Relaxed crystal structures

SnRu2Se4 (P63/mmc), relaxed in r2SCAN+rVV10:
{"group": "P6_3/mmc", "cell": {"a": 3.733, "c": 23.855}, "sites": [["Sn", "2b", 0, 0, 0.25], ["Ru", "4f", "1/3", "2/3", 0.0995], ["Se", "4e", 0, 0, 0.0549], ["Se", "4f", "1/3", "2/3", 0.6622]]}

SnRu2Se4 (Fd-3m), relaxed in r2SCAN+rVV10:
{"group": "Fd-3m", "origin": 2, "cell": {"a": 10.735}, "sites": [["Sn", "8a", 0.125, 0.125, 0.125], ["Ru", "16d", 0.5, 0.5, 0.5], ["Se", "32e", 0.2687, 0.2687, 0.2687]]}

SnRu2Se4 (P1), relaxed in r2SCAN+rVV10:
{"group": "P1", "cell": {"a": 5.936, "b": 5.966, "c": 8.054, "alpha": 81.65, "beta": 76.16, "gamma": 88.97}, "sites": [["Sn", "1a", 0.069, 0.112, 0.692], ["Sn", "1a", 0.7789, 0.5694, 0.7407], ["Ru", "1a", -0.0162, 0.0299, 0.0367], ["Ru", "1a", 0.4806, 0.5292, 0.0348], ["Ru", "1a", 0.3512, 0.9639, 0.4208], ["Ru", "1a", 0.8545, 0.4515, 0.4318], ["Se", "1a", 0.5761, 0.8942, 0.1182], ["Se", "1a", 0.8299, 0.3904, 0.1322], ["Se", "1a", 0.1276, 0.6686, 0.9475], ["Se", "1a", 0.3925, 0.1718, 0.9412], ["Se", "1a", 0.268, 0.3602, 0.3262], ["Se", "1a", 1.0046, 0.8558, 0.331], ["Se", "1a", 0.6956, 0.0588, 0.5158], ["Se", "1a", 0.4321, 0.5642, 0.5186]]}

SnRu2Se4 (Aea2), no spin, relaxed in r2SCAN+rVV10:
{"group": "Aea2", "cell": {"a": 6.052, "b": 15.934, "c": 6.03}, "sites": [["Sn", "4a", 0, 0, 0.66], ["Ru", "8b", 0.0027, 0.1597, 0.6089], ["Se", "8b", 0.1224, 0.1146, 0.2347], ["Se", "8b", 0.6256, 0.1968, 0.488]]}

SnRu2Se4 (P21), relaxed in r2SCAN+rVV10:
{"group": "P2_1", "cell": {"a": 5.965, "b": 5.949, "c": 38.119, "beta": 96.08}, "sites": [["Sn", "2a", 0.7026, 0.0675, 0.4223], ["Sn", "2a", 0.39, 0.584, 0.4202], ["Sn", "2a", 0.2259, 0.09, 0.4408], ["Sn", "2a", 0.7632, 0.635, 0.4768], ["Sn", "2a", 0.7399, 0.1303, 0.5047], ["Ru", "2a", 0.5265, 0.0176, 0.0392], ["Ru", "2a", 0.0266, 0.5176, 0.0392], ["Ru", "2a", 0.0797, 0.0176, 0.1177], ["Ru", "2a", 0.5796, 0.5176, 0.1177], ["Ru", "2a", 0.6327, 0.0176, 0.1962], ["Ru", "2a", 0.1329, 0.5177, 0.1961], ["Ru", "2a", 0.1864, 0.0177, 0.2748], ["Ru", "2a", 0.6859, 0.5174, 0.2747], ["Ru", "2a", 0.7399, 0.0125, 0.3529], ["Ru", "2a", 0.2352, 0.518, 0.3525], ["Se", "2a", 0.3937, 0.3977, 0.0204], ["Se", "2a", 0.134, 0.8977, 0.0204], ["Se", "2a", 0.9192, 0.1375, 0.058], ["Se", "2a", 0.6594, 0.6375, 0.058], ["Se", "2a", 0.1871, 0.6375, 0.0989], ["Se", "2a", 0.4468, 0.1375, 0.0989], ["Se", "2a", 0.7125, 0.8977, 0.1365], ["Se", "2a", 0.9722, 0.3977, 0.1365], ["Se", "2a", 0.4999, 0.3977, 0.1773], ["Se", "2a", 0.2402, 0.8977, 0.1773], ["Se", "2a", 1.0256, 0.1373, 0.215], ["Se", "2a", 0.7655, 0.6373, 0.215], ["Se", "2a", 0.2938, 0.6385, 0.2557], ["Se", "2a", 0.553, 0.138, 0.2558], ["Se", "2a", 0.8189, 0.8971, 0.2932], ["Se", "2a", 0.0775, 0.3992, 0.2929], ["Se", "2a", 0.6064, 0.3966, 0.3352], ["Se", "2a", 0.3501, 0.8943, 0.335], ["Se", "2a", 0.1216, 0.1453, 0.3689], ["Se", "2a", 0.8721, 0.6369, 0.3721]]}

SnRu2Se4 (Pca21), relaxed in r2SCAN+rVV10:
{"group": "Pca2_1", "cell": {"a": 6.076, "b": 29.155, "c": 6.095}, "sites": [["Sn", "4a", 0.068, 0.0579, 0], ["Sn", "4a", 0.1367, 0.8741, 0.0746], ["Ru", "4a", 0.0002, 0.3479, 0.9528], ["Ru", "4a", 0, 0.5507, 0.9528], ["Ru", "4a", 0.004, 0.7531, 0.9534], ["Ru", "4a", 0.0203, 0.1443, 0.9423], ["Se", "4a", 0.0093, 0.9656, 0.9351], ["Se", "4a", 0.1163, 0.7779, 0.3306], ["Se", "4a", 0.1204, 0.1702, 0.3139], ["Se", "4a", 0.1203, 0.372, 0.3329], ["Se", "4a", 0.1206, 0.4733, 0.0731], ["Se", "4a", 0.1206, 0.5746, 0.3326], ["Se", "4a", 0.1217, 0.676, 0.0735], ["Se", "4a", 0.1231, 0.271, 0.0733]]}

SnRu2Se4 (Pnma), relaxed in r2SCAN+rVV10:
{"group": "Pnma", "cell": {"a": 12.743, "b": 7.441, "c": 6.22}, "sites": [["Ru", "4a", 0, 0, 0], ["Ru", "4c", 0.2295, 0.25, 0.4957], ["Sn", "4c", 0.3997, 0.25, 0.0588], ["Se", "4c", 0.403, 0.25, 0.6489], ["Se", "4c", 0.5749, 0.25, 0.26], ["Se", "8d", 0.3288, -0.0183, 0.2712]]}

SnRu2Se4 (C2/m), relaxed in r2SCAN+rVV10:
{"group": "C2/m", "cell": {"a": 24.098, "b": 3.683, "c": 6.395, "beta": 90.71}, "sites": [["Sn", "4i", 0.0491, 0, 0.2814], ["Ru", "4i", 0.1027, 0, 0.6323], ["Ru", "4i", 0.6933, 0, 0.1466], ["Se", "4i", 0.134, 0, 0.0087], ["Se", "4i", 0.6562, 0, 0.5057], ["Se", "4i", 0.7398, 0, 0.7974], ["Se", "4i", 0.5334, 0, 0.7818]]}

SnRu2Se4 (Pc), relaxed in r2SCAN+rVV10:
{"group": "Pc", "cell": {"a": 38.238, "b": 5.963, "c": 5.966, "beta": 96.38}, "sites": [["Sn", "2a", 0.6895, 0.1218, 0.73], ["Sn", "2a", 0.7512, 0.3466, 0.0463], ["Sn", "2a", 0.7687, 0.113, 0.5002], ["Sn", "2a", 0.9142, 0.256, -0.0457], ["Sn", "2a", 0.8446, 0.7774, 1.0189], ["Ru", "2a", 0.0016, 0.7528, -0.1107], ["Ru", "2a", 0.079, 0.2505, -0.0483], ["Ru", "2a", 0.1574, 0.7498, 0.0075], ["Ru", "2a", 0.2356, 0.25, 0.0631], ["Ru", "2a", 0.3138, 0.7499, 0.1188], ["Ru", "2a", 0.3921, 0.2501, 0.1745], ["Ru", "2a", 0.4703, 0.7502, 0.2302], ["Ru", "2a", 0.5487, 0.2514, 0.2859], ["Ru", "2a", 0.6262, 0.7533, 0.3427], ["Ru", "2a", 0.7092, 0.346, 0.3732], ["Se", "2a", 0.9845, 0.1282, 0.0052], ["Se", "2a", 0.019, 0.3745, 0.7828], ["Se", "2a", 0.0607, 0.1303, 0.3199], ["Se", "2a", 0.098, 0.3704, 0.586], ["Se", "2a", 0.1386, 0.1303, 0.114], ["Se", "2a", 0.1762, 0.3701, 0.9008], ["Se", "2a", 0.2169, 0.1299, 0.4297], ["Se", "2a", 0.2544, 0.3701, 0.6965], ["Se", "2a", 0.2951, 0.13, 0.2255], ["Se", "2a", 0.3326, 0.3701, 0.0121], ["Se", "2a", 0.3734, 0.13, 0.5412], ["Se", "2a", 0.4108, 0.37, 0.808], ["Se", "2a", 0.4516, 0.1301, 0.3369], ["Se", "2a", 0.489, 0.37, 0.1237], ["Se", "2a", 0.5298, 0.1297, 0.6526], ["Se", "2a", 0.567, 0.3706, 0.9201], ["Se", "2a", 0.6085, 0.1298, 0.4508], ["Se", "2a", 0.646, 0.38, 0.2286], ["Se", "2a", 0.9354, 0.685, -0.0819], ["Se", "2a", 0.827, 0.3484, 1.0772]]}

SnRu2Se4 (P1), relaxed in r2SCAN+rVV10:
{"group": "P1", "cell": {"a": 5.964, "b": 5.959, "c": 41.841, "alpha": 88.05, "beta": 92.63, "gamma": 90.26}, "sites": [["Sn", "1a", 0.15, 0.36, 0.688], ["Sn", "1a", 0.8884, 0.8851, 0.6833], ["Sn", "1a", 0.6353, 0.3209, 0.7049], ["Sn", "1a", 0.2492, 0.3965, 0.77], ["Sn", "1a", 0.1682, -0.0876, 0.7639], ["Sn", "1a", 0.6562, 0.8905, 0.7545], ["Sn", "1a", 0.7358, 0.3481, 0.7775], ["Sn", "1a", 0.7381, 0.4033, 0.8471], ["Sn", "1a", 0.1741, 0.8593, 0.8362], ["Sn", "1a", 0.4805, 0.1296, 0.9076], ["Sn", "1a", 1.0064, 0.6456, 0.9088], ["Ru", "1a", 0.3385, 0.9322, 0.7036], ["Ru", "1a", 0.9392, 0.6025, 0.7319], ["Ru", "1a", 0.0113, 0.1414, -0.0139], ["Ru", "1a", 0.5194, 0.6403, -0.014], ["Ru", "1a", 0.537, 0.1192, 0.0567], ["Ru", "1a", 0.0382, 0.6193, 0.0567], ["Ru", "1a", 0.0607, 0.1024, 0.128], ["Ru", "1a", 0.5604, 0.6024, 0.128], ["Ru", "1a", 0.5834, 0.0856, 0.1991], ["Ru", "1a", 0.0834, 0.5856, 0.1991], ["Ru", "1a", 0.1063, 0.0686, 0.2703], ["Ru", "1a", 0.6062, 0.5686, 0.2703], ["Ru", "1a", 0.629, 0.0517, 0.3415], ["Ru", "1a", 0.1291, 0.5517, 0.3415], ["Ru", "1a", 0.152, 0.0348, 0.4127], ["Ru", "1a", 0.6519, 0.5347, 0.4127], ["Ru", "1a", 0.675, 0.0175, 0.4838], ["Ru", "1a", 0.1747, 0.5177, 0.4839], ["Ru", "1a", 0.1986, 0.0005, 0.5553], ["Ru", "1a", 0.6979, 0.5006, 0.5551], ["Ru", "1a", 0.7214, -0.0181, 0.6256], ["Ru", "1a", 0.219, 0.4836, 0.6265], ["Se", "1a", -0.1101, 0.5178, 0.9705], ["Se", "1a", 0.6294, 1.0182, 0.9702], ["Se", "1a", 0.1448, 0.7569, 0.0022], ["Se", "1a", 0.3966, 0.2561, 0.0023], ["Se", "1a", -0.0871, 0.242, 0.04], ["Se", "1a", 0.6519, 0.7423, 0.0399], ["Se", "1a", 0.1633, 0.9947, 0.074], ["Se", "1a", 0.4226, 0.4945, 0.074], ["Se", "1a", -0.065, 0.4865, 0.1109], ["Se", "1a", 0.6747, 0.9867, 0.1109], ["Se", "1a", 0.1863, 0.7184, 0.1451], ["Se", "1a", 0.4461, 0.2182, 0.1451], ["Se", "1a", -0.042, 0.2095, 0.1821], ["Se", "1a", 0.6982, 0.7097, 0.1821], ["Se", "1a", 0.2087, 0.9617, 0.2163], ["Se", "1a", 0.4686, 0.4614, 0.2162], ["Se", "1a", -0.0195, 0.4527, 0.2533], ["Se", "1a", 0.7206, 0.9529, 0.2533], ["Se", "1a", 0.232, 0.6847, 0.2874], ["Se", "1a", 0.4918, 0.1844, 0.2874], ["Se", "1a", 0.0038, 0.1756, 0.3245], ["Se", "1a", 0.7438, 0.6758, 0.3245], ["Se", "1a", 0.2544, 0.9278, 0.3586], ["Se", "1a", 0.5143, 0.4276, 0.3586], ["Se", "1a", 0.0263, 0.4188, 0.3957], ["Se", "1a", 0.7663, 0.9191, 0.3957], ["Se", "1a", 0.2777, 0.6508, 0.4298], ["Se", "1a", 0.5375, 0.1506, 0.4298], ["Se", "1a", 0.0495, 0.1416, 0.4668], ["Se", "1a", 0.7896, 0.6418, 0.4668], ["Se", "1a", 0.2998, 0.894, 0.501], ["Se", "1a", 0.5602, 0.3939, 0.501], ["Se", "1a", 0.0721, 0.3846, 0.5381], ["Se", "1a", 0.8126, 0.884, 0.538], ["Se", "1a", 0.3238, 0.6175, 0.5721], ["Se", "1a", 0.5824, 0.1146, 0.5714], ["Se", "1a", 0.0954, 0.1089, 0.6099], ["Se", "1a", 0.8394, 0.6097, 0.61], ["Se", "1a", 0.3565, 0.851, 0.6454], ["Se", "1a", 0.5959, 0.3506, 0.6401], ["Se", "1a", 0.2203, 0.3883, 0.8355], ["Se", "1a", 0.7129, 0.8409, 0.8262], ["Se", "1a", 0.4365, 0.5685, 0.9264], ["Se", "1a", 0.0571, 1.0765, 0.9267]]}

SnRu2Se4 (P21/c), relaxed in r2SCAN+rVV10:
{"group": "P2_1/c", "cell": {"a": 29.51, "b": 6.094, "c": 6.216, "beta": 89.74}, "sites": [["Sn", "4e", 0.0263, 0.1407, 0.1733], ["Sn", "4e", 0.4553, 0.0048, 0.3351], ["Ru", "4e", 0.062, 0.5085, 0.3092], ["Ru", "4e", 0.147, 0.5005, 0.0683], ["Ru", "4e", 0.2488, 0.5002, 0.7032], ["Ru", "4e", 0.3489, 0.5043, 0.3377], ["Se", "4e", 0.07, 0.6288, 0.9488], ["Se", "4e", 0.1293, 0.1369, 0.9329], ["Se", "4e", 0.1699, 0.6292, 0.6997], ["Se", "4e", 0.2276, 0.1259, 0.5718], ["Se", "4e", 0.2699, 0.6262, 0.3352], ["Se", "4e", 0.3282, 0.1301, 0.2037], ["Se", "4e", 0.3681, 0.624, 0.9666], ["Se", "4e", 0.433, 0.0727, 0.9072]]}
